Relaxed surfaces of BiYO4 (I41/a)

Miller indices refer to the conventional cell with roughly a = 5.3 Å, c = 11.3 Å. A slab's termination, or an adsorbate's site, needn't be the most stable one. Unless it was free, the lattice is the bulk crystal's, which may come from another functional.

A (123) slab (12 Bi, 48 O and 12 Y atoms), relaxed in r2SCAN+rVV10:
72
Lattice="6.6533 0 0 -2.0851 11.5922 0 0 0 30.2085" pbc="T T F"
O 1.072 0.613 8.793
O 0.62 1.886 9.115
O 4.242 3.374 9.238
Bi 4.881 5.369 9.342
O 2.911 5.646 9.94
Y 2.108 3.529 10.022
O 2.302 11.166 10.183
Y 5.212 1.746 10.37
O -1.41 9.492 10.407
O -0.074 3.858 10.724
Bi -0.134 11.449 10.677
O 2.897 1.688 10.847
O 5.307 6.205 11.272
O 2.219 8.287 11.297
Bi 3.437 9.94 11.388
O 0.083 0.378 11.574
Y -0.018 8.157 11.947
O 2.457 4.118 12.128
Y 3.156 6.373 12.191
O 0.467 10.33 12.236
O 5.048 2.416 12.49
Bi -0.262 4.624 12.641
O 0.931 6.264 12.689
O 4.517 8.415 12.804
O 3.059 10.627 13.339
O 2.133 1.17 13.525
Bi 3.28 2.829 13.459
O 4.583 4.943 13.581
Y -0.103 1.093 13.871
O 0.491 3.326 14.024
O 0.341 8.631 14.14
Y 0.958 10.868 14.394
O 2.959 7.053 14.47
Bi 4.174 9.143 14.719
O -1.309 10.795 14.832
O 4.46 1.32 14.869
O 2.99 3.61 15.339
O 0.02 5.727 15.377
Bi 1.19 7.379 15.49
O 2.405 9.469 15.738
Y 4.406 5.654 15.815
O 5.023 7.891 16.069
O 0.305 1.604 16.184
Y 0.899 3.837 16.337
O 0.781 11.579 16.628
Bi 4.17 2.101 16.749
O 5.317 3.76 16.683
O 2.305 5.895 16.869
O 0.847 8.108 17.405
O 4.433 10.258 17.519
Bi 1.058 0.306 17.567
O 2.402 2.514 17.718
O 4.897 6.192 17.973
Y 2.208 10.149 18.018
O 4.992 0.812 18.08
Y -1.271 8.366 18.262
O 0.713 4.552 18.635
Bi 1.927 6.583 18.82
O 3.145 8.235 18.911
O 0.057 10.317 18.936
O 4.552 3.242 19.361
O 0.87 1.072 19.484
Bi 5.498 5.074 19.531
Y 2.237 3.184 19.838
O 0.121 7.03 19.801
O 3.062 5.356 20.025
Y 5.341 1.401 20.187
O 2.453 10.876 20.268
Bi 0.483 11.153 20.867
O 3.207 1.556 20.97
O 0.176 3.044 21.094
O -0.276 4.318 21.415

A (112) slab (8 Bi, 32 O and 8 Y atoms), relaxed in r2SCAN+rVV10:
48
Lattice="6.6533 0 0 0 7.4492 0 0 0 29.1065" pbc="T T F"
O 0.084 4.103 8.552
O 0.169 5.516 8.575
O 4.233 0.586 8.998
Bi 1.909 0.711 9.314
O 4.059 4.8 9.46
Y 4.978 2.749 9.852
Bi 5.223 6.475 9.891
O 2.69 2.534 9.971
Y 1.832 4.563 10.036
O 6.547 0.926 10.371
O 2.296 6.648 10.686
O 6.383 4.36 11.013
O 4.982 6.626 11.927
O 4.755 2.493 12.015
O 2.189 4.383 12.255
O 1.945 1.136 12.589
Y 6.35 0.93 12.874
Y 2.91 6.528 12.902
Bi 6.232 4.641 13.024
Bi 3.047 2.743 13.103
O 0.615 6.327 13.45
O 0.267 2.935 13.836
O 4.344 4.689 13.826
O 4.266 0.825 13.989
O 2.785 2.899 15.117
O 0.131 0.79 15.271
O 2.707 6.484 15.281
O 6.437 4.847 15.657
Bi 4.004 0.981 16.003
Bi 0.819 6.532 16.083
Y 0.701 2.794 16.232
Y 4.142 4.646 16.204
O 5.107 2.588 16.518
O 4.863 6.79 16.851
O 2.296 1.232 17.092
O 2.069 4.548 17.179
O 0.669 6.814 18.093
O 4.755 4.526 18.421
O 0.504 2.799 18.736
O 4.362 1.191 19.136
Y 5.219 6.611 19.071
Bi 1.828 4.698 19.215
Y 2.073 0.975 19.254
O 2.992 6.374 19.646
Bi 5.142 3.014 19.793
O 2.818 3.139 20.109
O 0.229 5.658 20.532
O 0.314 7.071 20.555

A (001) slab (4 Bi, 16 O and 4 Y atoms), relaxed in r2SCAN+rVV10:
24
Lattice="5.2674 0 0 0 5.2674 0 0 0 25.6677" pbc="T T F"
O 1.179 0.015 7.593
O 4.089 2.619 7.593
Bi 0 1.317 8.537
Y 2.634 3.951 8.694
O 3.923 0.243 9.616
O 1.344 2.391 9.616
O 3.889 2.909 10.408
O 1.378 4.992 10.408
Y 2.634 1.317 11.417
Bi 0 3.951 11.442
O 4.204 0.048 12.479
O 1.063 2.586 12.479
O 1.57 0.048 13.189
O 3.697 2.586 13.189
Bi 2.634 3.951 14.226
Y 0 1.317 14.251
O 1.256 2.909 15.26
O 4.012 4.992 15.26
O 1.289 0.243 16.051
O 3.978 2.391 16.051
Y 0 3.951 16.974
Bi 2.634 1.317 17.131
O 3.812 0.015 18.074
O 1.455 2.619 18.074

A (112) slab (12 Bi, 48 O and 12 Y atoms), relaxed in r2SCAN+rVV10 with the first 24 atoms held:
72
Lattice="6.6533 0 0 0 7.4492 0 0 0 35.2791" pbc="T T F"
O 2.829 3.005 14.997
O 0.069 0.758 15.333
O 2.635 6.306 15.284
O 6.485 4.829 15.685
Bi 4.146 0.931 16.096
Y 0.82 2.793 16.096
Y 4.146 4.656 16.096
Bi 0.82 6.518 16.096
O 5.134 2.62 16.508
O 2.331 1.143 16.909
O 4.897 6.691 16.859
O 2.138 4.444 17.196
O 0.743 6.73 18.083
O 0.55 2.582 18.37
O 4.637 4.483 18.42
O 4.4 1.104 18.771
Y 2.061 0.931 19.183
Bi 5.388 2.793 19.183
Bi 2.061 4.656 19.183
Y 5.388 6.518 19.183
O 3.049 6.345 19.594
O 2.812 2.967 19.946
O 0.246 4.868 19.995
O 0.053 0.719 20.282
O 0.078 4.122 8.521
O 0.157 5.534 8.557
O 4.223 0.607 8.956
Bi 1.887 0.723 9.313
O 4.046 4.799 9.425
Y 4.97 2.751 9.828
Bi 5.19 6.491 9.859
O 2.678 2.535 10.002
Y 1.824 4.576 10.009
O 6.534 0.941 10.354
O 2.302 6.651 10.664
O 6.37 4.352 10.98
O 4.957 6.653 11.886
O 4.75 2.463 11.997
O 2.171 4.381 12.236
O 1.918 1.099 12.598
Y 6.312 0.908 12.865
Y 2.907 6.507 12.926
Bi 3.028 2.712 13.035
Bi 6.261 4.641 12.984
O 0.602 6.338 13.415
O 0.245 2.914 13.791
O 4.391 4.752 13.769
O 4.242 0.784 14.048
O 5.292 2.941 21.231
O 2.636 0.811 21.488
O 5.143 6.422 21.51
O 2.28 4.836 21.864
Bi 6.506 1.013 22.244
Bi 3.274 6.533 22.295
Y 3.222 2.817 22.414
Y 6.627 4.667 22.353
O 0.963 2.625 22.681
O 0.71 6.792 23.044
O 4.785 1.262 23.282
O 4.577 4.52 23.393
O 3.165 6.822 24.299
O 0.579 4.523 24.615
O 3 2.784 24.925
O 0.203 1.19 25.277
Y 1.057 6.597 25.27
Bi 4.345 4.683 25.42
Y 4.564 0.973 25.451
O 5.488 6.375 25.854
Bi 0.994 3.002 25.966
O 5.312 3.118 26.323
O 2.724 5.64 26.722
O 2.803 7.051 26.758

A (123) slab (18 Bi, 72 O and 18 Y atoms), relaxed in r2SCAN+rVV10 with the first 38 atoms held:
108
Lattice="6.6533 0 0 -2.0851 11.5922 0 0 0 36.1582" pbc="T T F"
O 4.422 1.245 14.981
O 3.027 3.685 15.228
O 0.031 5.626 15.405
Bi 1.019 7.364 15.352
O 2.53 9.579 15.583
Y 4.345 5.569 15.848
O 5.096 7.734 16.041
O 0.268 1.608 16.15
Y 1.019 3.773 16.344
O 0.749 11.355 16.609
Bi 4.345 1.978 16.84
O 5.333 3.716 16.787
O 2.337 5.657 16.964
O 0.942 8.097 17.211
Bi 1.019 0.183 17.335
O 4.599 10.038 17.388
O 2.53 2.399 17.566
Y 2.26 9.98 17.831
O 5.096 0.553 18.025
O 4.836 6.02 18.134
Y -1.066 8.185 18.327
O 0.749 4.175 18.592
Bi 2.26 6.39 18.823
O 3.248 8.128 18.77
O 0.252 10.069 18.947
O 0.942 0.917 19.194
Bi 5.587 4.595 19.319
O 4.599 2.857 19.372
O 0.445 6.811 19.55
Y 2.26 2.8 19.814
O 3.011 4.965 20.008
O 2.751 10.432 20.117
Y 5.587 1.005 20.31
O -1.336 8.586 20.575
O 3.248 0.948 20.753
Bi 0.175 10.802 20.806
O 0.252 2.888 20.93
O 5.511 5.328 21.178
O 1.207 0.942 8.783
O 0.535 2.107 9.111
Bi 4.564 5.731 9.199
O 4.153 3.665 9.308
O 2.623 5.899 9.871
Y 1.996 3.759 10.035
O 2.164 11.456 10.172
O -1.577 9.727 10.392
Y 5.136 2.049 10.462
Bi 1.883 0.097 10.716
O -0.107 3.943 10.859
O 2.794 1.963 11.065
O 5.148 6.471 11.069
O 2.099 8.474 11.264
Bi 3.278 10.152 11.339
O 0.014 0.668 11.523
Y -0.177 8.291 11.845
O 2.484 4.396 12.101
Y 3.084 6.586 12.203
O 0.35 10.444 12.194
O 4.929 2.671 12.648
Bi -0.334 4.743 12.718
O 0.792 6.445 12.7
O 4.389 8.549 12.816
O 2.978 10.912 13.2
Bi 2.992 2.9 13.356
O 2.044 1.165 13.604
O 4.618 5.385 13.567
Y 6.418 1.145 13.844
O 0.596 3.357 13.916
O 0.195 8.737 14.112
Y 1 10.924 14.36
O 2.858 7.023 14.54
Bi 4.326 9.116 14.792
O -1.356 10.881 14.818
O 2.55 7.284 21.34
Bi 3.521 9.05 21.366
O -1.664 11.143 21.618
Y 0.194 7.242 21.798
O 0.999 9.429 22.047
O 2.683 3.217 22.243
Y 3.515 5.429 22.314
O 5.314 1.188 22.592
O 1.235 5.408 22.554
Bi 0.287 3.673 22.802
O 4.869 7.254 22.958
O 3.458 9.617 23.342
Bi 3.613 1.831 23.44
O 2.487 0.129 23.458
O 5.003 3.903 23.51
O 0.844 7.722 23.964
Y -1.89 11.58 23.956
O 0.795 2.177 24.057
Y 1.371 9.874 24.313
O 3.265 5.906 24.635
Bi 4.57 8.014 24.819
O -0.905 9.692 24.894
O 4.784 0.103 25.089
O 0.485 4.61 25.093
O 3.386 2.63 25.3
Bi 1.396 6.477 25.443
Y 4.796 4.524 25.696
O 2.771 8.439 25.766
O -0.971 6.709 25.986
Y 1.283 2.814 26.123
O 0.656 0.675 26.287
O 5.779 2.908 26.85
Bi 5.368 0.842 26.959
O 2.744 4.467 27.048
O 2.072 5.631 27.375
